Relaxed surfaces of RbNiAgF6 (F-43m)

Miller indices refer to the conventional cell with roughly a = 8.1 Å. A slab's termination, or an adsorbate's site, needn't be the most stable one. Unless it was free, the lattice is the bulk crystal's, which may come from another functional.

A (100) slab (6 Ag, 36 F, 6 Ni and 6 Rb atoms, net moment 0.3 μB), relaxed in r2SCAN+U:
54
Lattice="8.1218 0 0 0 8.1218 0 0 0 28.0827" pbc="T T F"
Rb 2.03 6.091 7.777
F 0.053 4.114 8.057
F 4.007 8.068 8.057
F 4.005 1.908 9.848
F 0.056 2.153 9.848
Ni 0.019 4.08 9.819
F 1.985 4.081 9.789
F 6.214 4.117 9.849
F 0.02 6.046 9.789
F 4.041 6.137 9.789
F 2.076 8.101 9.789
Ni 4.042 8.103 9.819
F 5.969 8.066 9.849
Ag 8.064 0.057 9.894
Ag 4.118 4.004 9.894
F 0.029 4.089 11.63
F 4.032 8.093 11.63
Rb 2.03 2.03 11.939
Rb 6.091 6.091 11.938
F 8.119 0.001 12.247
F 4.064 4.06 12.247
F 1.927 0 14.041
Ag 4.058 0 14.041
F 6.189 0 14.041
Ni 8.119 0 14.041
F 8.12 1.93 14.04
F 4.063 2.131 14.04
Ag 0.003 4.061 14.041
F 2.134 4.061 14.041
Ni 4.063 4.061 14.041
F 5.994 4.061 14.041
F 4.063 5.99 14.042
F 8.12 6.192 14.042
F 8.119 -0.001 15.836
F 4.064 4.062 15.836
Rb 6.091 2.03 16.144
Rb 2.03 6.091 16.144
F 4.032 0.029 16.453
F 0.029 4.032 16.453
F 5.969 0.056 18.234
F 6.214 4.005 18.234
Ag 4.118 4.118 18.189
F 0.056 5.969 18.234
F 4.005 6.213 18.234
Ag 8.064 8.064 18.189
F 2.076 0.02 18.294
Ni 4.042 0.019 18.263
F 4.041 1.985 18.294
F 0.02 2.076 18.294
Ni 0.019 4.042 18.263
F 1.985 4.041 18.294
F 4.007 0.053 20.025
F 0.053 4.007 20.025
Rb 2.03 2.03 20.306

A (100) slab (3 Ag, 18 F, 3 Ni and 3 Rb atoms), relaxed in r2SCAN+U with the first 9 atoms held:
27
Lattice="5.743 0 0 0 5.743 0 0 0 26.1352" pbc="T T F"
F 2.871 2.871 12.011
Rb 0 2.871 12.094
F 0 0 12.177
Ni 0 0 14.124
F 1.377 1.377 14.124
F 4.366 1.377 14.124
Ag 2.871 2.871 14.124
F 1.377 4.366 14.124
F 4.366 4.366 14.124
Rb 2.871 0 7.954
F 0 0 8.056
F 2.871 2.871 8.342
Ag 0 0 10.077
F 1.534 1.508 10.112
F 4.209 1.508 10.112
Ni 2.871 2.871 10.127
F 1.534 4.235 10.112
F 4.209 4.235 10.112
F 0 0 15.995
Rb 2.871 0 16.222
F 2.871 2.871 16.229
Ni 2.871 2.871 18.164
Ag 0 0 18.268
F 1.525 1.477 18.343
F 4.218 1.477 18.343
F 1.525 4.266 18.343
F 4.218 4.266 18.343

A (210) slab (6 Ag, 36 F, 6 Ni and 6 Rb atoms, net moment 6.5 μB), relaxed in r2SCAN+U with the first 27 atoms held:
54
Lattice="8.1218 0 0 -4.0609 9.0804 0 0 0 27.8159" pbc="T T F"
F 0 1.742 11.582
Rb -2.03 6.356 11.619
F 4.061 1.89 11.656
Ag 0 3.632 12.527
F 2.113 3.632 12.527
Ni 4.061 3.632 12.527
F 6.008 3.632 12.527
F 4.061 8.21 12.453
F 0 8.135 12.602
Rb 6.091 0.908 13.435
F 4.061 5.374 13.398
F 0 5.522 13.472
F 4.061 2.761 14.269
F -1.947 7.264 14.343
Ni 0 7.264 14.343
F 1.947 7.264 14.343
Ag 4.061 7.264 14.343
F 0 2.687 14.418
F 0 9.006 15.214
F 0 0.074 15.289
Rb 2.03 4.54 15.251
F 0 6.393 16.085
Ni 0 1.816 16.16
F 1.947 1.816 16.16
Ag 4.061 1.816 16.16
F 6.174 1.816 16.16
F 4.061 6.319 16.234
F 4.022 3.958 7.833
F 1.806 5.477 8.565
F -1.876 5.704 8.708
Ag 4.028 5.657 8.781
Ni -0.015 5.639 9.026
F 4.104 0.845 9.102
Rb 2.214 2.792 9.604
F 4.067 7.509 9.665
F 0.082 7.272 9.952
F -0.015 4.441 10.502
F 1.815 0.091 10.58
F 6.302 0.08 10.744
Ag 4.087 0.024 10.817
Ni 8.113 0.003 10.774
F 4.058 4.501 10.842
F -0.143 3.713 16.914
F 4.377 3.745 17.313
Rb -2.044 8.387 17.298
Ni 3.981 5.422 17.825
F 0.032 1.045 17.854
Ag -0.177 5.433 17.851
F 4.024 1.025 18.025
F 2.28 5.421 18.265
F -0.155 7.083 18.781
F 5.219 6.095 18.861
Rb 6.192 2.141 19.151
F -0.453 4.485 19.484

A (311) slab (10 Ag, 60 F, 10 Ni and 10 Rb atoms, net moment 4 μB), relaxed in r2SCAN+U with the first 28 atoms held:
90
Lattice="9.9471 0 0 3.3157 10.997 0 0 0 28.1441" pbc="T T F"
Ni 6.631 3.999 12.26
Ni 8.289 9.497 12.26
F 7.426 2.321 12.848
F 8.222 4.958 12.848
F 9.084 7.819 12.848
F 9.879 10.456 12.848
F 2.453 2.26 12.948
F 4.111 7.758 12.948
Ag 8.289 0.5 13.485
Ag 9.947 5.998 13.485
F 5.836 4.239 14.022
F 7.494 9.737 14.022
Rb 4.974 1.5 14.097
F 10.015 1.54 14.122
F 10.81 4.177 14.122
Rb 6.631 6.998 14.097
F 11.673 7.039 14.122
F 12.468 9.676 14.122
Ni 1.658 2.499 14.709
Ni 3.316 7.998 14.709
F 2.453 0.821 15.296
F 3.248 3.458 15.296
F 4.111 6.32 15.296
F 4.906 8.957 15.296
F 7.426 0.76 15.397
F 9.084 6.258 15.397
Ag 4.974 4.499 15.934
Ag 6.631 9.997 15.934
F 8.74 8.012 7.708
F 9.542 10.525 7.705
F 2.47 5.328 8.25
F 4.166 10.636 8.273
Ag 10.217 8.926 8.462
Ag 8.515 3.402 8.706
Rb 6.827 9.958 8.825
Rb 4.946 4.501 9.031
F 9.282 1.462 9.189
F 4.179 1.774 9.21
F 10.178 4.65 9.241
F 5.796 7.221 9.211
F 10.883 7.275 9.288
F 11.733 9.876 9.266
Ni 1.722 5.517 9.831
Ni 3.403 10.925 9.827
F 1.637 0.929 10.426
F 2.489 3.82 10.421
F 7.351 3.784 10.491
F 3.232 6.409 10.456
F 4.138 9.364 10.502
F 9.036 9.272 10.608
Ag 3.344 1.983 11.032
Ag 5.012 7.494 11.042
F 9.201 0.229 11.468
F 10.865 5.726 11.494
F 4.183 0.146 11.695
Rb 9.97 2.986 11.651
F 5.05 3.066 11.684
F 5.839 5.662 11.675
F 6.726 8.546 11.684
Rb 11.597 8.504 11.692
F 0.931 2.718 16.405
F 2.584 8.219 16.399
Rb 9.917 0.007 16.499
Rb 11.58 5.508 16.496
F 5.049 0.024 16.599
F 5.855 2.689 16.596
F 6.709 5.523 16.598
F 7.509 8.182 16.6
Ni 6.623 1 17.163
Ni 8.29 6.501 17.157
F 8.221 1.983 17.795
F 9.077 4.796 17.785
F 9.885 7.456 17.783
F 10.74 10.32 17.794
F 4.042 4.737 17.895
F 5.728 10.313 17.892
Ag 9.871 3.019 18.434
Ag 11.572 8.51 18.422
F 5.896 1.23 18.837
F 7.573 6.706 18.834
Rb 8.21 9.496 19.142
Rb 6.536 4.054 19.151
F 2.389 6.709 19.229
F 3.261 9.586 19.227
F 0.729 1.302 19.27
F 1.543 4.008 19.269
Ni 3.109 5.017 19.515
Ni 4.801 10.593 19.515
F 4.407 4.85 20.732
F 5.983 10.011 20.722

A (110) slab (4 Ag, 24 F, 4 Ni and 4 Rb atoms, net moment 4 μB), relaxed in r2SCAN+U:
36
Lattice="5.743 0 0 0 8.1218 0 0 0 27.5033" pbc="T T F"
F 1.535 8.059 8.107
F 4.208 8.059 8.107
F 2.871 2.443 8.799
Rb 0 1.978 9.018
Ag 2.871 0.032 9.453
Ni 2.871 4.08 9.593
F 2.871 5.875 9.669
F 1.396 3.885 10.76
F 4.347 3.885 10.76
F 1.443 0.152 10.85
F 4.3 0.152 10.85
F 0 6.169 12.19
Ni 0 0.007 12.266
F 0 1.937 12.317
Ag 0 4.028 12.33
Rb 2.871 6.087 12.358
F 1.378 8.11 13.662
F 4.365 8.11 13.662
F 1.494 4.049 13.841
F 4.249 4.049 13.841
Rb 0 2.026 15.145
Ni 2.871 4.068 15.237
F 2.871 5.998 15.186
Ag 2.871 8.089 15.174
F 2.871 2.108 15.313
F 1.428 4.213 16.653
F 4.315 4.213 16.653
F 1.475 7.946 16.743
F 4.268 7.946 16.743
F 0 1.814 17.834
Ni 0 0.019 17.91
Ag 0 4.093 18.051
Rb 2.871 6.039 18.485
F 0 6.504 18.704
F 1.337 3.998 19.396
F 4.406 3.998 19.396
